Relaxed structures from a DFT study of one Kr atom in amorphous sp²-bonded BN

They can include metastable forms, forms that only their symmetry keeps from distorting, and reference structures, such as a clean host or a free molecule. Many lattices were held, and may come from another functional. Learned potentials proposed many of the starting structures, and made any amorphous part.

A cell of the film with one added Kr (66 B, 1 Kr and 66 N atoms), relaxed in r2SCAN+rVV10:
133
Lattice="10.9926 0.2315 -0.1493 0.2331 10.9581 -0.2662 -0.1488 -0.2657 10.8609" pbc="T T T"
N 10.699 7.443 -0.055
B 9.346 7.907 -0.002
N 8.098 7.148 0.147
B 8.084 1.868 0.152
B 8.897 10.51 0.308
B 0.133 5.804 0.418
N 3.782 8.809 0.644
B 3.033 3.269 0.697
B 5.201 8.593 0.66
B 3.069 0.835 0.762
N 3.893 2.079 0.808
N 7.778 4.635 0.754
B 8 6.048 1.087
N 7.857 2.198 1.513
N 3.26 4.375 1.584
B 6.725 10.499 1.615
N 8.176 10.719 1.593
B 5.027 2.029 1.728
N 0.857 5.579 1.674
N 6.104 9.133 1.718
B 3.127 9.582 1.684
B 7.876 3.589 1.812
B 2.326 5.47 1.829
N 3.157 0.034 1.96
N 5.573 0.661 1.952
Kr 0.462 1.892 2.364
B 4.459 4.306 2.449
N 2.864 6.656 2.422
B 8.094 1.125 2.467
N 8.355 6.296 2.479
B 4.307 0.48 2.72
N 2.26 9.051 2.666
N 5.125 3.039 2.783
B 1.923 7.685 2.8
B 4.214 6.726 2.88
B 9.07 5.129 3.005
N 4.958 5.511 3.002
B 0.298 6.06 3.019
B 6.096 8.519 3.015
N 8.412 3.875 3.103
N 4.806 7.922 3.448
N 10.398 5.313 3.461
B 7.597 6.864 3.558
N 0.781 7.282 3.614
N 8.483 1.446 3.834
N 7.299 8.313 3.852
B 2.241 9.712 3.948
N 4.414 1.099 4.041
B 8.938 2.843 3.953
B 5.075 2.402 4.152
B 5.531 5.56 4.355
N 3.601 9.952 4.481
N 6.863 5.927 4.559
B 4.163 8.551 4.579
B 0.524 8.215 4.749
N 1 9.583 4.699
B 10.39 4.694 4.771
B 4.371 -0.001 4.934
N 9.953 3.278 4.904
B 8.888 0.707 5.058
B 7.677 8.223 5.256
N 10.306 0.886 5.5
N 5.392 2.982 5.479
N 4.568 5.355 5.481
N 8.628 7.11 5.511
B 0.642 10.681 5.622
B 10.665 2.292 5.683
B 7.752 5.93 5.664
N 5.66 10.847 5.681
B 9.999 6.944 5.785
N 4.058 7.859 5.814
N 10.446 5.547 5.912
N 10.955 8.035 5.882
B 6.957 10.29 5.862
N 8.034 0.04 6.033
B 4.532 4.042 6.041
B 3.882 6.425 6.141
N 7.061 8.906 6.361
N 0.758 2.457 6.728
N 8.091 5.037 6.721
B 5.826 2.359 6.766
B 9.523 4.87 6.825
N 1.37 0.021 6.918
B 4.409 8.682 6.951
B 4.584 0.166 7.159
N 3.682 3.748 7.211
B 2.474 9.902 7.165
B 8.803 10.948 7.153
B 1.523 1.38 7.335
N 2.962 6.155 7.254
B 0.576 8.089 7.297
N 3.924 10.046 7.272
N 1.958 8.569 7.406
N 4.78 1.552 7.525
N 6.961 2.855 7.564
B 0.547 3.621 7.617
B 6.656 8.255 7.643
B 2.755 4.759 7.683
B 3.637 2.391 7.786
N 10.148 4.077 7.822
B 7.626 4.151 7.763
N 5.277 7.992 7.905
N 9.099 9.72 7.881
B 2.67 7.412 7.991
N 8.748 1.133 8.301
N 2.477 1.727 8.38
N 1.529 4.356 8.4
B 10.428 9.622 8.45
N 10.888 8.187 8.471
B 7.701 2.083 8.594
N 7.502 7.971 8.772
B 8.536 8.914 8.962
N 11.018 10.774 9.049
N 8.204 4.562 9.105
B 9.702 4.568 9.097
B 4.741 7.658 9.201
N 3.29 7.563 9.294
B 9.495 0.545 9.462
B 2.108 1.684 9.752
B 1.132 3.989 9.77
N 7.469 2.457 9.977
B 0.321 7.908 10.035
B 1.229 10.287 10.019
N 10.78 4.735 10.102
B 7 7.437 10.072
B 7.673 3.859 10.26
N 5.595 7.619 10.368
B 2.759 8.3 10.415
N 1.389 8.873 10.438
N 9.011 9.035 10.392
N 1.939 2.986 10.481
N 1.95 0.421 10.552
N 8.818 0.509 10.716

A cell of the film with one added Kr (66 B, 1 Kr and 66 N atoms), relaxed in r2SCAN+rVV10:
133
Lattice="10.9926 0.2315 -0.1493 0.2331 10.9581 -0.2662 -0.1488 -0.2657 10.8609" pbc="T T T"
N 9 0.784 -0.057
N 8.186 7.298 0.138
B 0.257 8.508 0.12
B 8.089 1.881 0.187
N 10.804 7.354 0.245
B 9.483 7.955 0.299
N 9.876 9.358 0.251
B 0.187 5.717 0.485
B 5.295 8.699 0.584
N 3.852 8.833 0.621
B 9.154 10.569 0.553
B 3.024 3.213 0.706
N 7.808 4.711 0.729
B 3.065 0.824 0.804
N 3.906 2.042 0.796
B 8.039 6.141 1.037
N 7.8 2.26 1.519
N 3.256 4.274 1.634
B 6.763 10.511 1.648
N 0.896 5.37 1.72
N 6.128 9.156 1.724
B 3.179 9.564 1.691
N 8.183 10.778 1.665
B 4.998 1.985 1.774
B 7.859 3.661 1.792
B 2.348 5.38 1.828
N 3.18 0.037 2.029
N 5.586 0.653 1.996
N 2.887 6.618 2.3
N 8.375 6.333 2.447
B 7.999 1.2 2.489
B 4.414 4.217 2.528
N 2.266 9.007 2.612
B 1.947 7.638 2.7
B 4.362 0.414 2.803
B 4.214 6.673 2.829
N 5.033 2.936 2.881
B 9.069 5.159 2.983
N 4.913 5.441 3.041
B 0.341 5.978 2.992
B 6.083 8.498 2.994
N 8.374 3.929 3.092
N 4.796 7.871 3.413
N 10.387 5.304 3.461
B 7.576 6.842 3.518
N 0.804 7.239 3.496
N 8.359 1.518 3.847
N 7.301 8.289 3.798
B 8.879 2.879 3.929
B 2.184 9.671 3.897
N 4.568 0.925 4.188
B 5.089 2.311 4.246
B 5.508 5.56 4.38
N 6.849 5.91 4.53
N 3.518 9.869 4.464
B 0.508 8.173 4.618
B 4.131 8.466 4.562
N 0.912 9.576 4.605
B 10.396 4.636 4.74
N 9.938 3.243 4.843
B 4.529 10.797 4.792
B 8.73 0.764 5.055
B 7.777 8.194 5.153
N 8.66 7.031 5.427
N 10.16 0.854 5.491
N 5.391 2.99 5.514
N 4.579 5.394 5.535
B 7.747 5.891 5.626
B 0.508 10.637 5.575
B 10.593 2.252 5.653
B 10.032 6.832 5.654
N 10.974 7.915 5.707
N 10.456 5.453 5.901
N 4.094 7.904 5.852
B 6.888 10.242 5.898
N 7.789 0.222 6.041
B 4.494 4.064 6.039
N 5.421 10.364 5.952
B 3.921 6.488 6.227
N 7.259 8.902 6.256
N 0.689 2.419 6.697
N 8.079 5.009 6.7
B 5.799 2.394 6.817
B 9.509 4.819 6.816
B 4.565 9.011 6.798
N 1.195 -0.025 6.91
N 3.582 3.746 7.138
B 0.437 8.005 7.178
B 2.288 9.874 7.196
B 4.387 0.186 7.275
B 1.415 1.334 7.319
N 2.992 6.193 7.334
B 8.514 0.054 7.356
N 1.787 8.53 7.426
N 3.684 10.132 7.372
N 4.716 1.563 7.487
N 9.275 9.762 7.526
N 6.925 2.867 7.623
B 0.513 3.591 7.597
B 6.832 8.383 7.575
B 3.538 2.398 7.719
B 2.706 4.788 7.667
N 10.12 4.035 7.831
B 7.61 4.165 7.78
N 5.448 8.394 7.831
B 2.666 7.508 7.993
B 9.1 8.415 8.059
N 10.567 8.123 8.225
N 2.396 1.703 8.347
B 10.469 9.65 8.332
N 8.662 1.066 8.371
N 1.493 4.336 8.376
B 7.667 2.076 8.643
N 7.79 7.984 8.592
N 8.198 4.597 9.1
B 9.698 4.569 9.102
B 4.875 8.026 9.088
N 10.978 10.746 9.09
N 3.413 7.867 9.193
B 9.474 0.525 9.521
B 2.079 1.67 9.743
B 1.118 3.979 9.756
Kr 4.848 4.838 9.937
B 7.22 7.63 9.94
N 7.505 2.482 10.01
N 10.775 4.726 10.102
B 1.186 10.296 10.089
N 5.788 7.94 10.22
B 7.693 3.894 10.26
B 2.792 8.376 10.393
N 1.939 2.972 10.47
N 1.92 0.418 10.586
N 1.361 8.894 10.566

A cell of the film with one added Kr (66 B, 1 Kr and 66 N atoms), relaxed in r2SCAN+rVV10:
133
Lattice="10.9926 0.2315 -0.1493 0.2331 10.9581 -0.2662 -0.1488 -0.2657 10.8609" pbc="T T T"
N 10.709 7.471 -0.065
B 9.357 7.931 -0.018
B 8.134 1.887 0.132
N 8.108 7.175 0.137
B 8.918 10.527 0.283
B 0.14 5.835 0.403
N 3.796 8.858 0.642
B 2.987 3.271 0.736
N 7.863 4.648 0.735
B 5.218 8.668 0.66
B 3.04 0.864 0.785
N 3.871 2.1 0.814
B 8.041 6.065 1.071
N 7.9 2.213 1.492
N 3.213 4.356 1.645
B 6.745 10.534 1.6
N 8.197 10.737 1.567
B 5.022 2.049 1.711
N 0.855 5.609 1.659
N 6.109 9.181 1.734
B 3.132 9.613 1.689
B 7.938 3.603 1.79
B 2.314 5.48 1.842
N 5.58 0.684 1.905
N 3.142 0.071 1.987
B 8.138 1.138 2.44
N 2.873 6.673 2.404
B 4.44 4.303 2.468
N 8.385 6.307 2.466
B 4.333 0.49 2.704
N 2.275 9.068 2.666
N 5.129 3.043 2.777
B 1.936 7.705 2.787
B 4.223 6.734 2.865
B 9.103 5.143 2.992
N 4.959 5.514 2.988
B 0.308 6.089 3.005
B 6.112 8.534 3.013
N 8.458 3.883 3.088
N 10.426 5.333 3.449
N 4.824 7.924 3.438
B 7.619 6.871 3.539
N 0.796 7.304 3.602
N 8.548 1.451 3.8
N 7.322 8.318 3.833
B 9.008 2.846 3.915
N 4.483 1.078 4.031
B 2.264 9.723 3.951
B 5.112 2.397 4.14
B 5.547 5.57 4.337
N 6.881 5.931 4.534
N 3.625 9.957 4.48
B 4.184 8.555 4.571
B 10.442 4.7 4.748
B 0.545 8.227 4.742
N 1.026 9.591 4.704
B 4.407 -0.008 4.934
N 10.033 3.277 4.854
B 8.928 0.715 5.034
B 7.718 8.225 5.229
N 10.338 0.893 5.493
N 5.416 2.987 5.461
N 4.588 5.364 5.467
N 8.66 7.102 5.474
B 7.779 5.926 5.631
B 0.667 10.687 5.625
B 10.714 2.295 5.662
N 5.682 10.835 5.695
B 10.029 6.94 5.764
N 4.085 7.868 5.809
B 6.991 10.294 5.846
N 10.484 5.545 5.895
N 10.979 8.034 5.872
N 8.062 0.053 6.002
B 4.529 4.041 6.003
B 3.912 6.433 6.139
N 7.115 8.911 6.334
N 0.79 2.459 6.726
N 8.123 5.03 6.684
B 5.841 2.375 6.756
B 9.554 4.866 6.8
N 1.389 0.028 6.924
B 4.435 8.707 6.935
N 3.646 3.735 7.134
B 4.602 0.177 7.16
B 2.489 9.91 7.165
B 1.541 1.385 7.346
N 2.996 6.164 7.259
B 0.599 8.089 7.286
N 3.935 10.062 7.269
B 8.598 -0.001 7.391
N 1.979 8.574 7.395
N 4.792 1.569 7.513
N 6.979 2.868 7.553
B 0.573 3.622 7.612
B 6.698 8.268 7.613
B 7.651 4.164 7.741
B 2.759 4.763 7.654
B 3.634 2.397 7.756
N 10.174 4.079 7.805
N 9.131 9.726 7.846
N 5.317 8.035 7.882
B 2.705 7.432 7.986
N 8.771 1.138 8.277
N 2.493 1.737 8.396
N 1.552 4.36 8.397
B 10.454 9.63 8.422
N 10.91 8.193 8.459
B 7.734 2.096 8.574
N 7.54 7.973 8.742
B 8.567 8.923 8.929
N 11.039 10.782 9.024
N 8.231 4.592 9.076
B 9.725 4.596 9.071
B 4.781 7.754 9.187
N 3.335 7.627 9.28
B 9.522 0.555 9.437
B 2.106 1.703 9.764
B 1.136 4.01 9.768
Kr 4.898 4.653 9.929
N 7.533 2.479 9.958
B 0.338 7.924 10.024
B 1.232 10.302 10.017
N 10.792 4.775 10.08
B 7.025 7.494 10.061
B 7.737 3.878 10.239
N 5.634 7.753 10.353
B 2.782 8.342 10.406
N 1.403 8.889 10.431
N 9.021 9.055 10.364
N 1.912 2.999 10.499
N 1.929 0.446 10.571
N 8.858 0.524 10.697

A cell of the film with one added Kr (66 B, 1 Kr and 66 N atoms), relaxed in r2SCAN+rVV10:
133
Lattice="10.9926 0.2315 -0.1493 0.2331 10.9581 -0.2662 -0.1488 -0.2657 10.8609" pbc="T T T"
N 8.925 0.865 -0.065
N 10.69 7.461 -0.127
B 9.366 7.986 0.02
B 7.952 1.892 0.204
B 11.106 6.046 0.166
N 8.069 7.279 0.156
B 8.924 10.594 0.418
N 3.731 8.955 0.644
B 3.02 3.301 0.657
N 7.791 4.682 0.714
B 5.12 8.647 0.722
B 3.024 0.917 0.804
N 3.887 2.12 0.77
B 7.992 6.113 1.089
N 3.24 4.398 1.539
N 7.743 2.241 1.563
N 0.864 5.618 1.559
B 6.679 10.527 1.647
B 4.989 2.046 1.72
B 2.325 5.513 1.731
B 3.059 9.687 1.697
N 8.132 10.765 1.655
B 7.863 3.641 1.805
N 6.068 9.163 1.765
N 5.509 0.669 1.932
N 3.058 0.147 2.032
N 2.86 6.705 2.314
B 4.403 4.302 2.434
B 8.03 1.173 2.515
N 8.394 6.33 2.473
B 4.271 0.495 2.739
N 2.254 9.087 2.686
N 5.041 3.026 2.801
B 4.192 6.734 2.828
B 1.928 7.718 2.755
B 9.133 5.154 2.94
B 0.335 6.068 2.923
N 4.899 5.506 2.967
B 6.077 8.509 3.047
N 8.472 3.9 3.071
N 10.477 5.294 3.356
N 4.787 7.9 3.444
N 0.801 7.272 3.57
B 7.726 6.876 3.69
N 8.492 1.471 3.859
B 9.019 2.842 3.89
N 7.241 8.32 3.925
B 2.255 9.684 3.993
N 4.458 1.041 4.075
B 5.054 2.371 4.159
B 5.467 5.528 4.312
N 6.796 5.853 4.518
N 3.614 9.911 4.533
B 10.504 4.646 4.644
B 4.179 8.505 4.604
B 0.517 8.161 4.733
N 1.006 9.519 4.732
B 4.649 10.897 4.693
N 10.123 3.22 4.755
B 8.913 0.705 5.073
N 8.591 6.955 5.263
B 7.594 8.146 5.314
N 4.518 5.292 5.444
N 10.34 0.848 5.484
N 5.375 2.937 5.474
B 7.729 5.723 5.546
B 10.779 2.238 5.583
B 0.656 10.62 5.643
B 9.992 6.839 5.686
N 5.708 10.744 5.703
N 10.46 5.45 5.811
N 4.126 7.793 5.83
N 10.911 7.961 5.866
B 7.023 10.236 5.912
B 4.521 3.993 6.033
N 8.078 0.027 6.074
B 3.896 6.369 6.145
N 8.119 4.742 6.516
N 7.111 8.847 6.488
N 0.859 2.396 6.646
B 5.771 2.267 6.739
B 9.556 4.646 6.664
N 1.39 -0.049 6.935
B 4.434 8.576 6.997
B 4.594 0.069 7.165
N 3.696 3.702 7.221
B 2.507 9.828 7.16
B 1.555 1.318 7.325
N 3 6.111 7.282
B 0.594 8.081 7.259
N 2.005 8.487 7.318
N 3.956 9.952 7.308
B 8.579 0.048 7.471
N 4.723 1.468 7.473
N 6.876 2.741 7.553
B 0.598 3.542 7.551
N 10.186 3.935 7.727
B 7.63 3.972 7.656
B 2.776 4.718 7.683
B 3.62 2.34 7.776
B 6.579 8.418 7.835
B 2.67 7.363 8.002
N 5.261 7.866 7.988
N 9.114 9.805 7.978
Kr 8.997 6.834 8.093
N 1.526 4.321 8.347
N 8.7 1.187 8.375
N 2.466 1.69 8.396
N 11.044 8.402 8.473
B 10.482 9.755 8.48
B 7.579 2.047 8.651
N 8.22 4.355 9.012
B 9.71 4.422 9.004
N 7.23 8.616 9.112
N 10.998 10.913 9.125
B 8.479 9.254 9.157
N 3.209 7.56 9.344
B 4.673 7.6 9.291
B 9.466 0.648 9.547
B 1.114 3.991 9.718
B 2.083 1.709 9.76
N 7.266 2.428 10.023
N 10.75 4.72 10.015
B 0.32 8.017 10.052
B 1.187 10.39 10.107
B 7.615 3.826 10.233
B 6.903 7.705 10.257
B 2.707 8.386 10.434
N 1.916 3.02 10.455
N 5.48 7.58 10.49
N 1.349 8.982 10.525
N 9.143 9.149 10.505
N 1.909 0.498 10.611

A cell of the film with one added Kr (66 B, 1 Kr and 66 N atoms), relaxed in r2SCAN+rVV10:
133
Lattice="10.9552 0.1116 -0.0539 0.1115 10.958 -0.0725 -0.0525 -0.0723 10.4392" pbc="T T T"
B 2.256 9.92 -0.003
N 8.04 5.571 0.084
B 9.689 10.385 0.083
B 3.865 1.926 0.177
B 4.725 6.718 0.231
B 8.618 6.992 0.173
N 9.973 0.863 0.337
B 5.724 0.14 0.389
N 3.257 6.919 0.393
B 6.755 5.003 0.542
N 10.062 7.193 0.488
N 6.68 3.475 0.576
B 0.409 0.648 0.656
N 5.588 5.821 1.052
B 10.822 8.247 1.124
N 7.728 1.269 1.326
N 10.133 9.564 1.257
N 2.651 10.042 1.376
B 9.182 1.263 1.453
N 3.247 1.638 1.47
B 2.402 6.913 1.535
B 7.367 2.707 1.591
N 1.256 7.966 1.605
B 2.359 0.549 1.723
Kr 10.486 4.337 1.69
N 5.923 10.851 1.79
N 0.956 0.916 1.944
B 7.235 0.103 2.049
B 1.838 9.218 2.218
B 5.29 5.686 2.504
B 3.178 2.482 2.646
B 9.609 9.759 2.6
N 2.829 6.163 2.665
N 8.172 10.119 2.726
N 9.675 1.463 2.797
B 3.18 4.765 2.802
N 7.899 3.149 2.869
N 2.292 3.64 2.86
B 5.323 10.219 2.933
B 0.151 1.426 2.985
N 4.587 4.507 2.993
B 7.443 9.026 3.326
N 5.849 6.675 3.428
N 6.034 9.108 3.494
B 8.615 2.1 3.622
N 1.773 9.561 3.647
N 4.099 2.257 3.748
B 7.272 6.62 3.72
N 8.12 7.812 3.729
B 5.212 7.952 3.679
N 4.114 10.672 3.689
B 2.843 7.024 3.85
N 10.277 9.092 3.766
B 4.961 3.419 3.85
B 1.254 3.494 3.851
B 7.337 4.061 3.857
N 3.792 8.155 3.942
B 3.248 9.524 3.928
B 9.561 7.867 4.009
N 0.679 2.165 4.109
N 7.896 5.37 4.09
B 4.474 1.01 4.29
N 10.183 6.611 4.44
B 0.657 9.154 4.45
N 6.224 3.371 4.538
B 0.589 6.017 4.513
N 0.735 4.57 4.68
N 1.79 6.846 4.729
N 8.098 1.77 4.974
B 6.631 2.06 4.987
B 8.977 5.855 4.958
N 5.6 1.049 5.274
B 0.109 1.904 5.374
N 10.276 0.862 5.763
N 0.897 8.79 5.893
B 8.849 1.028 6.005
B 0.421 4.215 6.022
B 1.72 7.595 5.975
N 8.813 6.053 6.344
N 0.36 2.857 6.393
B 5.208 1.081 6.665
B 10.143 6.389 6.901
B 10.854 8.915 6.936
B 10.856 0.369 6.985
N 0.065 5.11 7.096
N 2.133 6.908 7.209
N 4.329 2.107 7.255
N 8.314 0.621 7.356
B 3.212 5.864 7.427
N 4.513 6.475 7.373
B 4.455 3.582 7.465
N 5.764 4.251 7.52
B 7.985 5.692 7.457
N 10.613 7.575 7.483
N 10.376 10.118 7.472
B 5.703 5.704 7.568
N 5.88 0.228 7.662
B 0.686 2.437 7.703
N 3.222 4.387 7.799
N 0.783 1.031 7.854
N 4.626 9.095 7.899
B 7.047 1.067 7.979
N 6.9 6.503 7.96
B 6.99 3.639 8.108
B 0.983 6.984 8.063
B 9.125 10.564 8.083
N 8.171 4.417 8.211
B 4.715 7.692 8.227
N 3.025 0.136 8.438
B 3.628 1.491 8.362
B 0.114 4.562 8.395
B 5.655 10.083 8.377
B 3.425 9.673 8.473
N 6.883 2.308 8.706
N 0.97 3.446 8.736
B 2.419 3.526 8.738
B 1.622 0.404 8.828
B 6.639 7.138 9.242
N 10.193 5.266 9.348
N 3.158 2.432 9.422
B 8.812 4.904 9.449
N 2.579 8.89 9.397
N 8.786 9.985 9.412
N 1.132 6.737 9.47
N 5.236 7.293 9.541
B 7.553 9.282 9.814
N 6.276 10.037 9.766
B 2.335 7.513 9.868
B 6.2 2.354 9.985
B 10.813 6.384 9.998
N 1.221 -0.042 10.099
N 7.637 7.851 10.074
N 5.16 1.367 10.336

A cell of the film with one added Kr (66 B, 1 Kr and 66 N atoms), relaxed in r2SCAN+rVV10:
133
Lattice="10.9552 0.1116 -0.0539 0.1115 10.958 -0.0725 -0.0525 -0.0723 10.4392" pbc="T T T"
B 2.231 9.976 0.023
Kr 3.389 3.918 0.086
N 8.103 5.517 0.149
B 9.735 10.413 0.052
N 5.374 1.325 0.187
B 8.714 6.912 0.207
N 9.985 0.886 0.326
B 4.786 6.779 0.316
N 3.322 6.998 0.463
N 10.154 7.104 0.531
B 0.434 0.738 0.599
N 6.663 3.496 0.641
B 6.776 5.023 0.61
N 5.636 5.857 1.135
B 10.865 8.23 1.124
N 10.128 9.548 1.207
N 7.775 1.344 1.396
B 9.225 1.319 1.447
N 2.636 10.124 1.399
B 4.87 1.123 1.609
B 7.43 2.787 1.645
B 2.454 6.947 1.585
N 1.296 8.002 1.617
B 2.426 0.625 1.799
N 1.047 1.123 1.819
N 3.507 1.521 1.934
B 7.209 0.282 2.18
B 1.836 9.277 2.232
N 5.765 0.373 2.42
B 9.54 9.746 2.522
B 5.268 5.689 2.59
N 9.772 1.602 2.734
N 2.85 6.159 2.7
N 8.102 10.144 2.656
B 0.241 1.542 2.906
N 7.993 3.287 2.879
B 3.202 4.758 2.878
B 3.211 2.461 3.034
N 2.304 3.642 2.953
N 4.604 4.496 3.114
B 7.359 9.082 3.31
B 5.288 10.42 3.337
N 5.767 6.734 3.482
N 5.95 9.168 3.511
B 8.739 2.231 3.595
N 8.029 7.874 3.74
B 5.125 8.01 3.698
N 10.19 9.112 3.697
N 1.694 9.616 3.652
B 7.185 6.684 3.773
B 1.215 3.54 3.873
B 7.34 4.111 3.905
B 2.791 7.037 3.874
N 4.025 10.704 3.915
B 9.467 7.911 4.005
N 3.706 8.187 3.985
B 3.163 9.572 4.023
N 0.739 2.169 4.102
B 4.953 3.438 4.063
N 4.004 2.369 4.223
N 7.81 5.449 4.165
B 0.545 9.208 4.4
B 0.482 6.055 4.509
N 10.084 6.674 4.481
N 6.291 3.358 4.593
N 0.575 4.596 4.638
N 1.692 6.866 4.709
B 4.297 1.026 4.822
N 8.243 1.86 4.922
B 6.765 2.032 4.95
B 8.905 5.907 5.018
N 5.911 0.929 5.172
B 0.068 1.87 5.299
N 10.303 0.771 5.645
N 0.741 8.822 5.834
B 8.907 1.069 5.946
B 1.607 7.68 5.914
B 0.264 4.218 5.984
N 3.951 0.59 6.234
N 0.131 2.85 6.321
B 5.348 0.438 6.383
N 8.792 6.025 6.42
B 10.845 0.304 6.879
B 10.755 8.901 6.911
B 10.125 6.38 6.966
N 0.059 5.116 7.108
N 2.094 7.128 7.164
N 8.341 0.744 7.322
B 3.174 6.113 7.28
B 3.44 1.1 7.435
N 3.095 4.69 7.354
N 4.519 6.589 7.441
N 10.303 10.121 7.417
B 4.25 3.754 7.456
B 7.962 5.624 7.517
N 10.576 7.584 7.541
B 0.588 2.384 7.58
N 5.634 4.258 7.63
B 5.642 5.717 7.641
N 5.986 0.109 7.656
N 3.462 2.539 7.689
N 0.728 0.999 7.762
B 7.037 1.095 7.943
B 2.397 3.541 7.908
N 6.886 6.446 8.017
N 4.565 9.102 7.953
B 9.116 10.637 8.04
B 0.991 7.077 8.081
B 6.869 3.625 8.198
N 8.111 4.347 8.287
B 4.725 7.723 8.326
B 5.653 9.976 8.308
N 2.918 0.123 8.402
B 0.182 4.506 8.382
N 1.099 3.38 8.521
B 3.345 9.681 8.499
B 1.562 0.404 8.777
N 6.723 2.27 8.762
B 6.694 7.11 9.281
N 10.275 5.112 9.419
N 8.838 10.016 9.376
B 8.852 4.807 9.508
N 1.195 6.71 9.467
N 2.562 8.911 9.465
N 5.31 7.342 9.618
N 6.388 9.872 9.672
B 7.726 9.19 9.757
B 2.361 7.529 9.929
B 10.901 6.275 10.038
N 1.185 -0.025 10.059
B 6.173 2.364 10.113
N 7.765 7.79 10.065
B 5.861 0.054 10.286

A cell of the film with one added Kr (66 B, 1 Kr and 66 N atoms), relaxed in r2SCAN+rVV10:
133
Lattice="10.9552 0.1116 -0.0539 0.1115 10.958 -0.0725 -0.0525 -0.0723 10.4392" pbc="T T T"
N 8.008 5.587 0.122
B 2.352 9.933 0.061
B 9.833 10.42 0.085
B 5.751 0.136 0.165
B 3.968 2.101 0.156
B 4.719 6.653 0.308
B 8.617 7.006 0.257
N 10.233 0.852 0.384
N 6.706 3.425 0.493
N 3.245 6.815 0.501
B 6.738 4.975 0.562
N 10.055 7.137 0.638
B 0.691 0.686 0.774
N 5.595 5.785 1.127
N 7.892 1.289 1.246
B 10.854 8.225 1.201
N 10.207 9.564 1.255
B 9.359 1.298 1.423
N 3.29 1.729 1.356
N 2.741 9.953 1.415
B 7.469 2.713 1.503
N 6.053 10.795 1.522
B 2.425 6.92 1.667
N 1.28 7.954 1.7
B 7.343 0.104 1.892
B 2.79 0.406 2.038
N 1.204 0.87 2.103
B 1.914 9.206 2.306
B 3.139 2.603 2.491
B 5.296 5.763 2.584
B 9.656 9.782 2.585
B 5.315 10.251 2.61
N 8.219 10.152 2.669
N 9.814 1.551 2.762
N 7.982 3.211 2.791
N 2.253 3.752 2.817
N 2.886 6.263 2.831
B 3.185 4.86 2.905
B 0.302 1.448 3.032
N 4.585 4.615 3.113
N 4 10.849 3.161
B 7.439 9.118 3.307
N 5.863 6.795 3.442
N 6.006 9.254 3.4
B 8.694 2.139 3.542
N 4.119 2.336 3.563
B 5.205 8.077 3.672
N 1.828 9.62 3.722
B 4.991 3.454 3.801
B 7.382 4.083 3.815
B 7.267 6.702 3.766
N 8.101 7.912 3.806
N 10.299 9.147 3.778
B 4.525 1.061 3.927
B 1.252 3.588 3.868
B 2.895 7.155 3.991
N 3.84 8.279 4.034
N 7.886 5.422 4.109
B 9.552 7.946 4.066
N 0.716 2.256 4.173
B 3.327 9.748 4.165
N 6.268 3.325 4.473
N 10.176 6.688 4.504
B 0.674 9.24 4.473
B 0.601 6.115 4.588
N 0.748 4.657 4.733
N 8.102 1.712 4.846
B 6.643 1.98 4.831
N 1.805 6.941 4.848
N 5.606 0.929 4.918
B 8.976 5.89 4.998
B 0.087 2.003 5.414
N 3.827 10.41 5.583
N 10.249 0.94 5.757
B 8.804 0.995 5.91
N 0.872 8.909 5.939
B 5.08 0.118 5.977
B 0.428 4.295 6.086
B 1.699 7.725 6.058
Kr 3.419 2.667 6.433
N 8.832 6.027 6.398
N 0.31 2.939 6.463
B 3.057 10.506 6.652
B 10.778 0.454 6.986
B 10.143 6.431 6.968
B 10.805 8.987 6.962
N 8.178 0.541 7.227
N 0.12 5.191 7.192
N 5.659 0.144 7.322
N 2.117 7.135 7.334
N 4.554 6.565 7.363
B 7.981 5.668 7.506
N 10.571 7.648 7.539
N 10.322 10.193 7.468
B 3.181 6.136 7.623
B 6.852 1.01 7.728
B 0.665 2.503 7.78
B 5.657 5.753 7.789
N 0.656 1.099 7.916
N 2.635 10.558 7.928
N 6.933 6.53 8.014
N 4.544 9.039 8.028
B 9.065 10.625 8.07
N 5.601 4.369 8.212
N 8.143 4.372 8.249
B 0.931 7.081 8.167
B 5.556 10.091 8.241
B 6.895 3.643 8.311
B 4.773 7.661 8.318
N 3.116 4.948 8.427
B 0.136 4.593 8.483
B 3.233 9.355 8.504
N 6.792 2.209 8.575
B 1.494 0.311 8.752
N 1.025 3.472 8.809
B 4.272 4.112 8.777
B 2.386 3.841 9.102
B 6.691 7.138 9.317
N 10.171 5.209 9.449
N 8.849 10.081 9.444
B 8.779 4.88 9.5
N 6.363 10.109 9.505
N 1.062 6.726 9.561
N 5.268 7.236 9.629
N 2.519 8.774 9.578
N 3.566 3.187 9.711
B 7.63 9.328 9.743
B 6.185 2.271 9.887
N 1.505 0.098 10.132
B 10.776 6.326 10.121
B 2.273 7.417 10.05
N 7.688 7.91 10.107
N 5.121 1.322 10.182
